Relaxed structures: HgInPSe

Films of HgInPSe with (11-20) faces were cut to different thicknesses. Each has the bulk's composition, and bare surfaces. Indices refer to the conventional cell of the ordered crystal (R3m). The in-plane lattice was held at the bulk's, and all atoms relaxed.

The (11-20) surface of HgInPSe (R3m), 6.3 Å film, relaxed in HSE06:
12
Lattice="7.444 -0.0006 0 -2.412 6.9325 0 0 0 17.2141" pbc="T T F"
P 3.806 2.66 6.291
Se -0.822 6.116 6.308
Hg 6.02 3.574 6.806
In 3.854 0.245 6.905
Se 0.363 2.62 8.607
In 2.899 3.375 8.607
P 2.915 5.986 8.607
Hg -2.141 6.858 8.607
In 3.854 0.245 10.309
Hg 6.02 3.574 10.408
P 3.806 2.66 10.923
Se -0.822 6.116 10.906

The (11-20) surface of HgInPSe (R3m), 6.3 Å film, relaxed in PBEsol:
12
Lattice="7.4041 0 0 -2.3985 6.8937 0 0 0 17.2141" pbc="T T F"
P 3.773 2.656 6.284
Se -0.821 6.082 6.313
In 3.842 0.249 6.929
Hg 5.966 3.564 6.851
Se 0.351 2.594 8.607
In 2.887 3.344 8.607
P 2.932 5.946 8.607
Hg -2.093 6.8 8.607
In 3.842 0.249 10.285
Hg 5.966 3.564 10.363
P 3.773 2.656 10.93
Se -0.821 6.082 10.901

The (11-20) surface of HgInPSe (R3m), 6.3 Å film, relaxed in r2SCAN:
12
Lattice="7.4621 0.0071 0 -2.4107 6.9289 0 0 0 17.2141" pbc="T T F"
P 3.813 2.671 6.284
Se -0.806 6.115 6.302
Hg 6.019 3.579 6.827
In 3.868 0.253 6.905
Se 0.374 2.618 8.607
In 2.908 3.376 8.607
P 2.938 5.989 8.607
Hg -2.136 6.835 8.607
In 3.868 0.253 10.309
Hg 6.019 3.579 10.387
P 3.813 2.671 10.93
Se -0.806 6.115 10.912

The (11-20) surface of HgInPSe (R3m), 8.4 Å film, relaxed in HSE06:
16
Lattice="7.444 -0.0006 0 -2.412 6.9325 0 0 0 19.3212" pbc="T T F"
Se -0.826 6.048 6.227
P 3.866 2.709 6.263
In 3.701 0.331 7.036
Hg 6.084 3.449 7.018
Hg -2.324 6.882 8.223
In 2.857 3.539 8.443
Se 0.402 2.604 8.746
P 2.79 6.102 8.685
P 3.996 2.636 10.636
Se -0.804 6.071 10.576
In 4.063 0.073 10.878
Hg -1.119 3.416 11.098
In 2.495 3.798 12.285
Hg 4.878 6.915 12.303
Se 0.38 2.581 13.094
P 2.66 6.175 13.058

The (11-20) surface of HgInPSe (R3m), 8.4 Å film, relaxed in PBEsol:
16
Lattice="7.4041 0 0 -2.3985 6.8937 0 0 0 19.3212" pbc="T T F"
Se -0.829 6.008 6.243
P 3.845 2.697 6.263
In 3.683 0.333 7.072
Hg 6.033 3.458 7.057
Hg -2.295 6.839 8.256
In 2.845 3.509 8.449
P 2.793 6.061 8.702
Se 0.39 2.584 8.768
P 3.992 2.614 10.62
Se -0.809 6.031 10.553
In 4.044 0.062 10.872
Hg -1.096 3.392 11.065
In 2.484 3.78 12.249
Hg 7.232 0.011 12.264
Se 0.371 2.562 13.078
P 2.645 6.144 13.058

The (11-20) surface of HgInPSe (R3m), 8.4 Å film, relaxed in r2SCAN:
16
Lattice="7.4621 0.0071 0 -2.4107 6.9289 0 0 0 19.3212" pbc="T T F"
Se -0.795 6.011 6.212
P 3.89 2.765 6.26
In 3.675 0.38 7.026
Hg 6.104 3.359 7.118
Hg -2.344 6.835 8.147
In 2.859 3.595 8.437
P 2.788 6.157 8.681
Se 0.446 2.574 8.795
Se -0.759 6.039 10.526
P 3.993 2.692 10.64
In 4.065 0.13 10.884
Hg -1.138 3.371 11.174
Hg 4.898 6.823 12.203
In 2.469 3.844 12.295
Se 0.411 2.547 13.109
P 2.685 6.229 13.061

The (11-20) surface of HgInPSe (R3m), 10.5 Å film, relaxed in HSE06:
20
Lattice="7.444 -0.0006 0 -2.412 6.9325 0 0 0 21.4282" pbc="T T F"
Se -0.852 6.116 6.243
P 3.776 2.684 6.291
Hg 5.986 3.575 6.857
In 3.746 0.298 7.01
Hg -2.239 6.884 8.409
In 2.831 3.47 8.533
Se 0.33 2.642 8.595
P 2.847 6.044 8.623
In 4.103 0.039 10.714
P 3.922 2.607 10.714
Hg -1.183 3.469 10.714
Se -0.832 6.151 10.714
Se 0.33 2.642 12.833
P 2.847 6.044 12.805
In 2.831 3.47 12.895
Hg -2.239 6.884 13.019
In 3.746 0.298 14.418
Hg 5.986 3.575 14.572
P 3.776 2.684 15.137
Se -0.852 6.116 15.185

The (11-20) surface of HgInPSe (R3m), 10.5 Å film, relaxed in PBEsol:
20
Lattice="7.4041 0 0 -2.3985 6.8937 0 0 0 21.4282" pbc="T T F"
P 3.747 2.679 6.297
Se -0.85 6.082 6.264
Hg 5.93 3.575 6.911
In 3.731 0.305 7.053
Hg -2.203 6.84 8.434
In 2.813 3.443 8.544
Se 0.314 2.622 8.615
P 2.858 6.006 8.637
In 4.092 0.033 10.714
P 3.899 2.588 10.714
Hg -1.186 3.445 10.714
Se -0.828 6.11 10.714
Se 0.314 2.622 12.814
P 2.858 6.006 12.791
In 2.813 3.443 12.884
Hg -2.203 6.84 12.995
In 3.731 0.305 14.376
Hg 5.93 3.575 14.517
P 3.747 2.679 15.131
Se -0.85 6.082 15.164

The (11-20) surface of HgInPSe (R3m), 10.5 Å film, relaxed in r2SCAN:
20
Lattice="7.4621 0.0071 0 -2.4107 6.9289 0 0 0 21.4282" pbc="T T F"
Se -0.836 6.093 6.239
P 3.788 2.707 6.282
Hg 6.001 3.538 6.908
In 3.741 0.317 7.007
Hg -2.24 6.855 8.39
In 2.84 3.487 8.528
Se 0.35 2.633 8.621
P 2.861 6.06 8.616
In 4.124 0.054 10.714
P 3.929 2.623 10.714
Hg -1.214 3.496 10.714
Se -0.813 6.167 10.714
Se 0.35 2.633 12.807
P 2.861 6.06 12.812
In 2.84 3.487 12.9
Hg -2.24 6.855 13.039
In 3.741 0.317 14.422
Hg 6.001 3.538 14.521
P 3.788 2.707 15.146
Se -0.836 6.093 15.19

The (11-20) surface of HgInPSe (R3m), 12.6 Å film, relaxed in HSE06:
24
Lattice="7.444 -0.0006 0 -2.412 6.9325 0 0 0 23.5353" pbc="T T F"
Se -0.861 6.088 6.207
P 3.792 2.701 6.278
Hg 6.012 3.528 6.918
In 3.695 0.319 7.025
Hg -2.32 6.894 8.273
In 2.825 3.512 8.495
Se 0.345 2.631 8.646
P 2.79 6.078 8.659
Se -0.852 6.136 10.592
P 3.965 2.628 10.656
In 4.05 0.064 10.792
Hg -1.13 3.45 10.863
In 2.844 3.53 12.744
Hg -2.336 6.916 12.672
Se 0.354 2.67 12.943
P 2.759 6.094 12.88
P 3.996 2.612 14.876
Se -0.861 6.098 14.889
In 4.031 0.046 15.041
Hg -1.114 3.427 15.262
In 2.489 3.785 16.51
Hg 7.218 0.062 16.618
Se 0.345 2.622 17.328
P 2.586 6.167 17.257

The (11-20) surface of HgInPSe (R3m), 12.6 Å film, relaxed in PBEsol:
24
Lattice="7.4041 0 0 -2.3985 6.8937 0 0 0 23.5353" pbc="T T F"
Se -0.856 6.044 6.234
P 3.771 2.701 6.29
Hg 5.965 3.518 6.99
In 3.674 0.33 7.072
Hg -2.289 6.844 8.3
In 2.807 3.493 8.508
Se 0.336 2.606 8.691
P 2.794 6.047 8.684
Se -0.856 6.095 10.588
P 3.947 2.616 10.655
In 4.029 0.064 10.799
Hg -1.128 3.428 10.879
In 2.83 3.511 12.736
Hg -2.327 6.875 12.656
Se 0.343 2.649 12.947
P 2.747 6.063 12.881
Se -0.863 6.052 14.845
P 3.993 2.6 14.851
In 4.007 0.046 15.028
Hg -1.09 3.398 15.235
Hg 7.164 0.071 16.546
In 2.475 3.777 16.464
P 2.572 6.148 17.245
Se 0.343 2.597 17.302

The (11-20) surface of HgInPSe (R3m), 12.6 Å film, relaxed in r2SCAN:
24
Lattice="7.4621 0.0071 0 -2.4107 6.9289 0 0 0 23.5353" pbc="T T F"
Se -0.837 6.051 6.198
P 3.814 2.739 6.27
In 3.677 0.351 7.018
Hg 6.036 3.458 7.006
Hg -2.334 6.853 8.22
In 2.831 3.546 8.485
Se 0.377 2.608 8.702
P 2.793 6.11 8.655
Se -0.832 6.134 10.564
P 3.974 2.658 10.65
In 4.056 0.092 10.796
Hg -1.147 3.446 10.924
Hg -2.352 6.911 12.611
In 2.851 3.557 12.74
P 2.769 6.122 12.885
Se 0.373 2.669 12.971
Se -0.828 6.072 14.833
P 3.999 2.646 14.881
In 4.036 0.081 15.05
Hg -1.129 3.388 15.315
In 2.472 3.815 16.517
Hg 4.831 6.923 16.53
Se 0.368 2.587 17.337
P 2.609 6.204 17.265
